Relaxed surfaces of Ir3Ge3ThK (P4/nmm)

Miller indices refer to the conventional cell with roughly a = 4.2 Å, c = 18.7 Å. A slab's termination, or an adsorbate's site, needn't be the most stable one. Unless it was free, the lattice is the bulk crystal's, which may come from another functional.

A (001) slab (6 Ge, 6 Ir, 2 K and 2 Th atoms), relaxed in r2SCAN+rVV10:
16
Lattice="4.1815 0 0 0 4.1815 0 0 0 31.4823" pbc="T T F"
K 1.045 1.045 7.723
Ge 3.136 3.136 9.271
Ir 3.136 1.045 10.637
Ir 1.045 3.136 10.637
Ge 1.045 1.045 11.872
Th 3.136 3.136 13.216
Ge 1.045 1.045 14.388
Ir 3.136 1.045 15.741
Ir 1.045 3.136 15.741
Ge 3.136 3.136 17.094
Th 1.045 1.045 18.266
Ge 3.136 3.136 19.611
Ir 3.136 1.045 20.846
Ir 1.045 3.136 20.846
Ge 1.045 1.045 22.212
K 3.136 3.136 23.759

A (101) slab (18 Ge, 18 Ir, 6 K and 6 Th atoms), relaxed in r2SCAN+rVV10:
48
Lattice="4.1815 0 0 0 18.9933 0 0 0 28.6716" pbc="T T F"
Ge 1.045 13.061 7.328
Ir 3.136 13.963 8.114
Th 1.045 16.028 8.451
K 3.136 10.533 8.597
Ge 1.045 0.22 9.269
Ir 3.136 18.028 9.457
Ge 1.045 2.831 9.938
Ir 1.045 12.845 9.953
K 1.045 6.059 10.327
Ge 3.136 13.892 10.46
Ir 3.136 3.526 10.8
Ge 3.136 16.276 11.1
Ge 1.045 10.779 11.446
Ir 1.045 17.51 11.351
Th 3.136 0.972 11.763
Ir 3.136 11.995 11.923
Ir 1.045 3.402 12.679
Th 1.045 14.537 12.673
Ge 3.136 4.67 12.989
K 3.136 8.718 13.202
Ir 3.136 17.011 13.404
Ge 1.045 18.302 13.671
Ir 1.045 11.488 13.899
Ge 3.136 12.656 14.283
Ge 1.045 1.735 14.389
Ir 3.136 2.902 14.773
Ge 3.136 15.082 15.001
Ir 1.045 16.373 15.268
K 1.045 5.672 15.47
Ge 1.045 9.721 15.683
Ir 3.136 10.988 15.993
Th 3.136 18.847 15.999
Ir 1.045 2.395 16.749
Th 1.045 13.419 16.908
Ge 3.136 3.611 17.226
Ir 3.136 15.874 17.321
Ge 1.045 17.108 17.572
Ir 1.045 10.864 17.871
Ge 1.045 0.499 18.212
K 3.136 8.331 18.345
Ir 3.136 1.546 18.718
Ge 3.136 11.56 18.733
Ir 1.045 15.356 19.214
Ge 3.136 14.171 19.403
K 1.045 3.858 20.074
Th 3.136 17.356 20.221
Ir 1.045 0.427 20.557
Ge 3.136 1.329 21.343

A (100) slab (18 Ge, 18 Ir, 6 K and 6 Th atoms), relaxed in r2SCAN+rVV10:
48
Lattice="4.1815 0 0 0 18.5273 0 0 0 26.0737" pbc="T T F"
K 3.136 6.864 6.924
Ge 3.136 3.61 7.344
Ge 3.136 0.889 7.446
Ge 3.136 12.943 7.394
Th 3.136 16.119 7.625
Ir 1.045 14.038 7.888
Ir 1.045 4.524 7.969
Ir 1.045 18.336 7.977
K 1.045 10.918 9.338
Th 1.045 2.34 9.609
Ge 1.045 6.268 9.719
Ir 3.136 4.959 9.79
Ir 3.136 18.428 9.947
Ir 3.136 13.539 9.972
Ge 1.045 14.693 10.144
Ge 1.045 17.166 10.069
K 3.136 7.937 11.758
Ge 3.136 1.345 11.931
Ge 3.136 3.878 11.918
Ir 1.045 5.109 11.938
Ge 3.136 12.004 12.005
Ir 1.045 0.032 12.05
Ir 1.045 13.311 12.1
Th 3.136 15.971 12.079
Th 1.045 2.556 13.995
Ir 3.136 5.217 13.974
Ir 3.136 18.495 14.023
Ge 1.045 6.524 14.068
Ir 3.136 13.418 14.136
Ge 1.045 17.183 14.142
Ge 1.045 14.649 14.155
K 1.045 10.59 14.316
Ge 3.136 3.835 15.93
Ge 3.136 1.361 16.005
Ir 1.045 0.099 16.127
Ir 1.045 4.989 16.102
Ir 1.045 13.569 16.284
Ge 3.136 12.26 16.355
Th 3.136 16.187 16.465
K 3.136 7.61 16.735
Ir 3.136 0.191 18.097
Ir 3.136 14.003 18.105
Ir 3.136 4.489 18.185
Th 1.045 2.408 18.448
Ge 1.045 17.639 18.627
Ge 1.045 5.584 18.68
Ge 1.045 14.917 18.73
K 1.045 11.664 19.149

A (201) slab (36 Ge, 36 Ir, 12 K and 12 Th atoms), relaxed in r2SCAN+rVV10 with the first 34 atoms held:
96
Lattice="4.1815 0 0 0 37.2898 0 0 0 27.7864" pbc="T T F"
K 1.045 25.706 11.666
K 3.136 9.709 11.965
Ge 1.045 29.793 12.128
Ir 1.045 12.518 12.282
Ir 3.136 31.163 12.282
Ge 3.136 13.744 12.42
Th 1.045 33.722 12.571
Ge 3.136 16.247 12.703
Ir 1.045 17.59 12.854
Ir 3.136 36.235 12.854
Ge 1.045 0.288 13.006
Th 3.136 20.103 13.138
Ge 1.045 2.791 13.288
Ir 3.136 4.017 13.427
Ir 1.045 22.662 13.427
Ge 3.136 24.032 13.581
K 1.045 6.826 13.744
K 3.136 28.119 14.043
Ge 1.045 10.914 14.205
Ir 3.136 12.284 14.36
Ir 1.045 30.929 14.36
Ge 3.136 32.155 14.498
Th 1.045 14.843 14.648
Ge 3.136 34.658 14.78
Ir 3.136 17.355 14.932
Ir 1.045 36 14.932
Ge 1.045 18.698 15.084
Th 3.136 1.223 15.216
Ge 1.045 21.201 15.366
Ir 1.045 3.782 15.504
Ir 3.136 22.427 15.504
Ge 3.136 5.152 15.659
K 1.045 25.237 15.821
K 3.136 9.24 16.12
K 3.136 11.252 7.164
Ge 1.045 31.362 7.583
Ge 3.136 14.483 7.861
Ge 3.136 17.2 8.188
Ir 3.136 32.387 8.176
Th 1.045 34.491 8.167
Ge 1.045 0.491 8.447
Ir 1.045 13.519 8.409
Ge 1.045 3.195 8.715
Th 3.136 20.506 8.744
K 1.045 6.532 8.754
Ir 1.045 18.208 8.826
Ir 3.136 36.637 8.819
Ge 3.136 23.726 8.914
Ir 1.045 22.574 9.217
K 3.136 29.089 9.204
Ir 3.136 4.004 9.464
Ge 1.045 11.607 9.975
Ir 3.136 12.905 10.185
Th 1.045 15.534 10.247
Ir 1.045 31.576 10.225
Ge 3.136 32.724 10.486
Ge 3.136 35.173 10.707
Th 3.136 1.616 10.801
Ir 3.136 17.858 10.803
Ir 1.045 36.458 10.796
Ge 1.045 19.137 11.01
Ir 1.045 4.175 11.332
Ge 1.045 21.579 11.325
Ir 3.136 22.782 11.344
Ge 3.136 5.5 11.427
Ir 1.045 12.163 16.443
Ge 1.045 29.445 16.36
Ge 3.136 13.366 16.462
Ir 3.136 30.77 16.454
Ge 3.136 15.808 16.777
Ir 1.045 17.088 16.983
Th 1.045 33.33 16.985
Ir 3.136 35.778 16.991
Ge 1.045 37.062 17.079
Ge 1.045 2.221 17.301
Th 3.136 19.412 17.539
Ir 3.136 3.369 17.562
Ir 1.045 22.04 17.602
Ge 3.136 23.338 17.811
Ir 1.045 30.942 18.323
K 1.045 5.856 18.582
Ir 3.136 12.372 18.57
Ge 1.045 11.22 18.873
Th 1.045 14.439 19.042
Ir 3.136 16.737 18.96
K 3.136 28.413 19.032
Ir 1.045 35.598 18.967
Ge 3.136 31.751 19.072
Ge 3.136 34.455 19.339
Ir 3.136 21.426 19.377
Th 3.136 0.455 19.62
Ir 1.045 2.558 19.61
Ge 1.045 17.745 19.599
Ge 1.045 20.462 19.925
Ge 3.136 3.584 20.204
K 1.045 23.694 20.623

A (112) slab (36 Ge, 36 Ir, 12 K and 12 Th atoms), relaxed in r2SCAN+rVV10:
96
Lattice="5.9135 0 0 0 19.4482 0 0 0 32.2333" pbc="T T F"
K 2.957 11.532 6.903
Ge 2.957 19.36 7.765
Ir 1.362 3.723 8.101
Ir 4.552 3.723 8.101
Ge 0 11.87 8.375
Th 0 1.309 8.468
Ge 2.957 2.235 9.011
Ge 2.957 13.881 8.993
K 2.957 6.257 9.234
Ir 1.557 18.059 9.32
Ir 4.356 18.059 9.32
Th 0 15.4 9.677
Ge 0 4.845 9.772
Ge 2.957 16.183 10.084
Ir 1.514 12.243 10.193
Ir 4.399 12.243 10.193
K 0 9.039 10.414
Ir 1.535 3.156 10.861
Ir 4.378 3.156 10.861
Ge 2.957 10.399 11.045
Ge 0 18.631 11.074
Th 2.957 0.263 11.355
Ge 0 1.615 11.89
Ge 0 12.772 12.004
Ir 1.47 16.849 12.023
Ir 4.444 16.849 12.023
Th 2.957 14.078 12.386
Ge 2.957 4.051 12.685
Ge 0 15.112 12.928
K 0 5.406 12.984
Ir 1.479 11.104 12.981
Ir 4.435 11.104 12.981
K 2.957 7.92 13.312
Ir 1.486 2.281 13.691
Ir 4.427 2.281 13.691
Ge 2.957 17.681 13.839
Ge 0 9.303 13.877
Th 0 18.793 14.202
Ge 2.957 0.614 14.663
Ge 2.957 11.739 14.788
Ir 1.475 15.903 14.763
Ir 4.439 15.903 14.763
Th 0 13.001 15.232
Ge 0 3.089 15.529
Ge 2.957 14.123 15.637
Ir 1.48 10.062 15.756
Ir 4.433 10.062 15.756
K 2.957 4.443 15.964
K 0 6.914 16.269
Ir 1.477 1.295 16.478
Ir 4.437 1.295 16.478
Ge 0 16.682 16.596
Ge 2.957 8.268 16.704
Th 2.957 17.804 17.001
Ge 0 19.066 17.445
Ir 1.482 14.902 17.47
Ir 4.432 14.902 17.47
Ge 0 10.743 17.571
Th 2.957 12.012 18.031
Ge 2.957 2.053 18.356
Ge 0 13.124 18.394
Ir 1.471 9.076 18.543
Ir 4.443 9.076 18.543
K 0 3.437 18.921
K 2.957 5.951 19.25
Ir 1.478 0.253 19.252
Ir 4.435 0.253 19.252
Ge 2.957 15.693 19.305
Ge 0 7.306 19.549
Th 0 16.727 19.847
Ir 1.487 13.956 20.21
Ir 4.427 13.956 20.21
Ge 2.957 18.033 20.229
Ge 2.957 9.741 20.343
Th 0 11.094 20.878
Ge 0 0.958 21.188
Ge 2.957 12.174 21.159
Ir 1.421 8.201 21.373
Ir 4.492 8.201 21.373
K 2.957 2.318 21.82
Ir 1.443 18.562 22.04
Ir 4.471 18.562 22.04
Ge 0 14.622 22.15
Ge 2.957 6.511 22.462
Th 2.957 15.405 22.557
Ir 1.4 12.746 22.913
Ir 4.514 12.746 22.913
K 0 5.1 22.999
Ge 0 9.122 23.222
Ge 0 16.924 23.24
Th 2.957 10.048 23.765
Ge 2.957 18.935 23.859
Ir 1.595 7.633 24.133
Ir 4.318 7.633 24.133
Ge 0 11.445 24.468
K 0 19.273 25.33
